Relaxed structures from a DFT study of CH3C adsorbed on Al-terminated γ-TiAl(110)

They can include metastable forms and reference structures, such as a clean host or a free molecule. Learned potentials proposed many of the starting structures, and made any amorphous part.

A slab (Al48C2H3Ti36), relaxed in rev-vdW-DF2 with the first 48 atoms held:
89
Lattice="12.1905 0 0 -4.0635 11.2331 0 0 0 25" pbc="T T F"
Al 0 1.404 6
Al 4.064 1.404 6
Al 8.127 1.404 6
Al 0 4.212 6
Al 4.064 4.212 6
Al 8.127 4.212 6
Al 0 7.021 6
Al 4.064 7.021 6
Al 8.127 7.021 6
Al 0 9.829 6
Al 4.064 9.829 6
Al 8.127 9.829 6
Ti 2.032 0 7.404
Ti 6.095 0 7.404
Ti 10.159 0 7.404
Ti 2.032 2.808 7.404
Ti 6.095 2.808 7.404
Ti 10.159 2.808 7.404
Ti -2.032 5.617 7.404
Ti 2.032 5.617 7.404
Ti 6.095 5.617 7.404
Ti -2.032 8.425 7.404
Ti 2.032 8.425 7.404
Ti 6.095 8.425 7.404
Al 0 1.404 8.808
Al 4.064 1.404 8.808
Al 8.127 1.404 8.808
Al 0 4.212 8.808
Al 4.064 4.212 8.808
Al 8.127 4.212 8.808
Al 0 7.021 8.808
Al 4.064 7.021 8.808
Al 8.127 7.021 8.808
Al 0 9.829 8.808
Al 4.064 9.829 8.808
Al 8.127 9.829 8.808
Ti 2.032 0 10.212
Ti 6.095 0 10.212
Ti 10.159 0 10.212
Ti 2.032 2.808 10.212
Ti 6.095 2.808 10.212
Ti 10.159 2.808 10.212
Ti -2.032 5.617 10.212
Ti 2.032 5.617 10.212
Ti 6.095 5.617 10.212
Ti -2.032 8.425 10.212
Ti 2.032 8.425 10.212
Ti 6.095 8.425 10.212
Al -0.005 1.405 11.629
Al 4.068 1.403 11.629
Al 8.127 1.403 11.641
Al 0.001 4.214 11.634
Al 4.061 4.209 11.633
Al 8.127 4.205 11.632
Al -0.001 7.021 11.637
Al 4.065 7.015 11.63
Al 8.127 7.028 11.629
Al -0.002 9.827 11.636
Al 4.064 9.837 11.634
Al 8.13 9.833 11.635
Ti 6.112 5.609 13.033
Ti 10.135 5.617 13.037
Ti -2.037 8.439 13.049
Ti 2.053 8.425 13.04
Ti 6.081 8.435 13.034
Ti 2.034 0.036 13.137
Ti 10.169 0.002 13.065
Ti 2.031 2.791 13.098
Ti 6.09 2.808 13.06
Ti 10.165 2.812 13.059
Ti 2.038 5.604 13.052
Ti 2.021 11.229 13.065
Al -0.029 4.245 14.349
Al -0.042 1.409 14.391
Al 4.109 1.403 14.392
Al 8.127 1.404 14.364
Al 4.094 4.237 14.351
Al 8.125 4.208 14.361
Al -0.005 7.019 14.358
Al 4.072 7.016 14.362
Al 8.123 7.026 14.362
Al 0.033 9.794 14.355
Al 4.066 9.835 14.36
Al 8.093 9.804 14.355
C 2.032 1.342 14.758
C 2.027 1.454 16.296
H 2.082 2.499 16.646
H 2.868 0.901 16.76
H 1.119 1.004 16.75

A slab (Al48C2H3Ti36), relaxed in rev-vdW-DF2 with the first 48 atoms held:
89
Lattice="12.1905 0 0 -4.0635 11.2331 0 0 0 25" pbc="T T F"
Al 0 1.404 6
Al 4.064 1.404 6
Al 8.127 1.404 6
Al 0 4.212 6
Al 4.064 4.212 6
Al 8.127 4.212 6
Al 0 7.021 6
Al 4.064 7.021 6
Al 8.127 7.021 6
Al 0 9.829 6
Al 4.064 9.829 6
Al 8.127 9.829 6
Ti 2.032 0 7.404
Ti 6.095 0 7.404
Ti 10.159 0 7.404
Ti 2.032 2.808 7.404
Ti 6.095 2.808 7.404
Ti 10.159 2.808 7.404
Ti -2.032 5.617 7.404
Ti 2.032 5.617 7.404
Ti 6.095 5.617 7.404
Ti -2.032 8.425 7.404
Ti 2.032 8.425 7.404
Ti 6.095 8.425 7.404
Al 0 1.404 8.808
Al 4.064 1.404 8.808
Al 8.127 1.404 8.808
Al 0 4.212 8.808
Al 4.064 4.212 8.808
Al 8.127 4.212 8.808
Al 0 7.021 8.808
Al 4.064 7.021 8.808
Al 8.127 7.021 8.808
Al 0 9.829 8.808
Al 4.064 9.829 8.808
Al 8.127 9.829 8.808
Ti 2.032 0 10.212
Ti 6.095 0 10.212
Ti 10.159 0 10.212
Ti 2.032 2.808 10.212
Ti 6.095 2.808 10.212
Ti 10.159 2.808 10.212
Ti -2.032 5.617 10.212
Ti 2.032 5.617 10.212
Ti 6.095 5.617 10.212
Ti -2.032 8.425 10.212
Ti 2.032 8.425 10.212
Ti 6.095 8.425 10.212
Al 0.006 1.403 11.625
Al 4.062 1.403 11.642
Al 8.124 1.405 11.633
Al -0.002 4.21 11.633
Al 4.063 4.205 11.633
Al 8.128 4.213 11.635
Al 0.001 7.015 11.63
Al 4.063 7.028 11.63
Al 8.126 7.02 11.638
Al -0.001 9.837 11.634
Al 4.067 9.834 11.635
Al 8.126 9.827 11.635
Ti 2.048 5.61 13.033
Ti 6.071 5.615 13.038
Ti -2.012 8.424 13.039
Ti 2.017 8.436 13.035
Ti 6.102 0.002 13.066
Ti 10.167 0.031 13.126
Ti 2.022 2.808 13.06
Ti 6.1 2.811 13.062
Ti 10.165 2.788 13.107
Ti -2.026 5.604 13.052
Ti 6.09 8.439 13.05
Ti -2.045 11.229 13.063
Al 8.096 4.244 14.35
Al 0.043 1.403 14.391
Al 4.059 1.404 14.364
Al 8.086 1.408 14.395
Al 0.031 4.24 14.353
Al 4.06 4.207 14.361
Al 0.008 7.017 14.363
Al 4.059 7.027 14.362
Al 8.125 7.019 14.359
Al 0 9.835 14.361
Al 4.031 9.806 14.354
Al 8.158 9.793 14.355
C 10.161 1.373 14.752
C 10.231 1.431 16.292
H 11.256 1.246 16.685
H 9.931 2.415 16.692
H 9.607 0.652 16.768
